Relaxed structures: P4/nmm LaOBr(001) on P-43n Ag3PO4(100)

4 cells of LaOBr(001) on 2 of Ag3PO4(100), with [010] along [011]; the film is strained by +2.1% and +2.1% in the plane and −2.7% along its normal. The learned potential PET-MAD placed the film on the substrate, for up to three pairs of terminations. DFT then relaxed up to 6 Å on each side of the interface, with the rest of the substrate held and the rest of the film rigid, and the same atoms of each slab alone.

The interface (48 Ag, 24 Br, 24 La, 88 O and 16 P atoms), relaxed in r2SCAN+rVV10:
200
Lattice="5.9819 5.9819 0 -5.9819 5.9819 0 0 0 57.6" pbc="T T F"
Ag 2.973 5.968 6.719
O 2.196 4.005 6.818
O 3.768 7.925 6.818
O -1.957 8.131 6.871
O 1.956 9.794 6.886
P 2.922 8.937 7.685
P -2.924 8.977 7.676
Ag -0.109 1.555 7.77
Ag 0.108 4.348 7.771
Ag 0.008 7.542 7.804
Ag -0.008 10.333 7.809
O 2.02 2.115 8.454
O -2.009 3.834 8.452
O 2.102 8.078 8.72
O -2.098 9.849 8.7
Ag -2.992 5.967 9.158
Ag 2.988 5.973 9.537
O -5.035 5.12 9.923
O 0.894 5.075 9.918
O -0.945 6.817 9.912
O 5.089 6.862 9.911
Ag -1.587 3.006 10.702
Ag 1.495 2.955 10.702
P -0.037 5.946 10.808
P -5.951 5.995 10.809
Ag -1.566 8.964 10.792
Ag 1.465 8.961 10.806
O 0.899 0.947 11.693
O -0.907 5.017 11.693
O 0.841 6.855 11.705
O -0.846 11.071 11.708
Ag -2.991 5.982 12.306
Ag 2.991 5.982 12.306
O -2.097 2.097 12.908
O -3.885 3.885 12.908
O 2.097 3.885 12.908
O -2.097 8.079 12.908
Ag 0 1.496 13.801
P -2.991 2.991 13.801
P 2.991 2.991 13.801
Ag 0 4.486 13.801
Ag 0 7.477 13.801
Ag 0 10.468 13.801
O 2.097 2.097 14.695
O -2.097 3.885 14.695
O 3.885 3.885 14.695
O 2.097 8.079 14.695
Ag -2.991 5.982 15.297
Ag 2.991 5.982 15.297
O -0.893 0.893 15.899
O -5.088 5.088 15.899
O 0.894 5.088 15.899
O -0.894 6.875 15.899
P 0 0 16.792
Ag -1.496 2.991 16.792
Ag 1.496 2.991 16.792
P 0 5.982 16.792
Ag -1.496 8.973 16.792
Ag 1.496 8.973 16.792
O 0.893 0.893 17.686
O -0.894 5.088 17.686
O 5.088 5.088 17.686
O 0.894 6.875 17.686
Ag -2.991 5.982 18.288
Ag 2.991 5.982 18.288
O -2.097 2.097 18.889
O -3.885 3.885 18.889
O 2.097 3.885 18.889
O -2.097 8.079 18.889
Ag 0 1.496 19.783
P -2.991 2.991 19.783
P 2.991 2.991 19.783
Ag 0 4.486 19.783
Ag 0 7.477 19.783
Ag 0 10.468 19.783
O 2.097 2.097 20.677
O -2.097 3.885 20.677
O 3.885 3.885 20.677
O 2.097 8.079 20.677
Ag -2.991 5.982 21.278
Ag 2.991 5.982 21.278
O -0.893 0.893 21.88
O -5.088 5.088 21.88
O 0.894 5.088 21.88
O -0.894 6.875 21.88
P 0 0 22.774
Ag -1.496 2.991 22.774
Ag 1.496 2.991 22.774
P 0 5.982 22.774
Ag -1.496 8.973 22.774
Ag 1.496 8.973 22.774
O 0.893 0.893 23.668
O -0.894 5.088 23.668
O 5.088 5.088 23.668
O 0.894 6.875 23.668
Ag -2.991 5.982 24.269
Ag 2.991 5.982 24.269
O -2.071 2.136 24.907
O 2.03 3.893 24.909
O -2.107 8.13 24.875
O 2.07 9.873 24.866
P 2.946 3.01 25.783
Ag -0.096 4.895 25.792
P 2.916 8.945 25.768
Ag -0.081 10.843 25.816
Ag -0.048 1.847 25.851
Ag -0.104 7.839 25.855
O -3.913 8.017 26.627
O 2 7.992 26.557
O 3.816 3.882 26.713
O -2.24 3.844 26.758
Ag -3.09 5.925 26.978
Ag 2.884 6.078 27.719
O 0.719 5.194 27.878
O 0.741 11.117 27.95
O 4.948 6.91 27.976
O -1.031 6.987 28.052
Ag 0.971 3.137 28.605
Ag 0.995 9.071 28.684
P -0.068 0.127 28.875
Ag -1.967 3.234 28.888
P -0.023 6.153 28.89
Ag -2.089 9.58 28.955
O 0.925 1.134 29.534
Ag -2.868 6.873 29.518
O 1.041 7.067 29.536
O -0.795 5.305 29.929
O 5.182 5.297 29.957
Br 2.057 4.601 31.047
Br -3.947 4.703 31.129
Br -1.389 2.118 31.19
Br -1.254 8.129 31.275
La -1.132 4.941 32.557
La 4.836 4.981 32.556
La 1.821 7.908 32.611
La 1.817 1.947 32.67
O 0.324 0.457 33.719
O -2.653 6.427 33.746
O 0.347 6.419 33.703
O 3.314 6.428 33.737
O 0.34 9.423 33.746
O -2.664 3.428 33.819
O 0.332 3.44 33.759
O 3.312 3.443 33.83
La -1.183 1.957 34.928
La -4.141 4.917 34.912
La 1.84 4.931 34.932
La -1.165 7.939 34.91
Br 1.827 1.942 36.374
Br -1.164 4.933 36.374
Br 4.818 4.933 36.374
Br 1.827 7.924 36.374
Br -1.164 1.943 38.329
Br -4.155 4.934 38.329
Br 1.827 4.934 38.329
Br -1.164 7.925 38.329
La 1.826 1.944 39.797
La -1.165 4.935 39.797
La 4.817 4.935 39.797
La 1.826 7.926 39.797
O 0.329 0.449 40.95
O -2.662 3.44 40.95
O 0.33 3.438 40.953
O 3.32 3.44 40.95
O -2.661 6.429 40.953
O 0.329 6.431 40.95
O 3.321 6.429 40.953
O 0.33 9.421 40.953
La -1.164 1.946 42.106
La -4.155 4.936 42.106
La 1.827 4.936 42.106
La -1.164 7.928 42.106
Br 1.827 1.942 43.574
Br -1.164 4.933 43.574
Br 4.818 4.933 43.574
Br 1.827 7.924 43.574
Br -1.164 1.943 45.529
Br -4.155 4.934 45.529
Br 1.827 4.934 45.529
Br -1.164 7.925 45.529
La 1.827 1.947 46.99
La -1.164 4.938 46.99
La 4.818 4.938 46.99
La 1.827 7.929 46.99
O 0.334 0.45 48.148
O -2.657 3.441 48.148
O 0.337 3.439 48.15
O 3.325 3.441 48.148
O -2.654 6.43 48.15
O 0.334 6.432 48.148
O 3.328 6.43 48.15
O 0.337 9.421 48.15
La -1.161 1.945 49.302
La -4.152 4.936 49.302
La 1.83 4.936 49.302
La -1.161 7.927 49.302
Br 1.829 1.941 50.863
Br -1.162 4.932 50.863
Br 4.82 4.932 50.863
Br 1.829 7.923 50.863

The strained slab of P4/nmm LaOBr(001) alone (24 Br, 24 La and 24 O atoms), relaxed in r2SCAN+rVV10:
72
Lattice="5.9819 5.9819 0 -5.9819 5.9819 0 0 0 33.6" pbc="T T F"
Br -1.169 1.939 6.889
Br -4.16 4.93 6.889
Br 1.822 4.93 6.889
Br -1.168 7.921 6.889
La 1.824 1.944 8.45
La -1.167 4.935 8.45
La 4.815 4.935 8.45
La 1.824 7.926 8.45
O 0.33 0.446 9.602
O -2.661 3.437 9.602
O 0.328 3.438 9.604
O 3.321 3.437 9.602
O -2.663 6.428 9.604
O 0.33 6.428 9.602
O 3.319 6.428 9.604
O 0.328 9.419 9.604
La -1.166 1.943 10.76
La -4.157 4.934 10.76
La 1.825 4.934 10.76
La -1.166 7.925 10.76
Br 1.823 1.939 12.223
Br -1.168 4.93 12.223
Br 4.814 4.93 12.223
Br 1.823 7.921 12.223
Br -1.168 1.94 14.177
Br -4.159 4.931 14.177
Br 1.823 4.931 14.177
Br -1.168 7.922 14.177
La 1.822 1.941 15.646
La -1.169 4.932 15.646
La 4.813 4.932 15.646
La 1.822 7.923 15.646
O 0.325 0.446 16.799
O -2.666 3.437 16.799
O 0.326 3.436 16.802
O 3.316 3.437 16.799
O -2.665 6.427 16.802
O 0.325 6.428 16.799
O 3.317 6.427 16.802
O 0.326 9.418 16.802
La -1.168 1.943 17.955
La -4.159 4.934 17.955
La 1.823 4.934 17.955
La -1.168 7.925 17.955
Br 1.823 1.939 19.423
Br -1.168 4.93 19.423
Br 4.814 4.93 19.423
Br 1.823 7.921 19.423
Br -1.168 1.94 21.377
Br -4.159 4.931 21.377
Br 1.823 4.931 21.377
Br -1.168 7.922 21.377
La 1.823 1.944 22.839
La -1.168 4.935 22.839
La 4.814 4.935 22.839
La 1.823 7.926 22.839
O 0.33 0.447 23.997
O -2.661 3.438 23.997
O 0.333 3.436 23.998
O 3.321 3.438 23.997
O -2.658 6.427 23.998
O 0.33 6.429 23.997
O 3.324 6.427 23.998
O 0.333 9.418 23.998
La -1.165 1.942 25.15
La -4.156 4.933 25.15
La 1.825 4.933 25.15
La -1.165 7.924 25.15
Br 1.825 1.938 26.711
Br -1.166 4.929 26.711
Br 4.816 4.929 26.711
Br 1.825 7.92 26.711
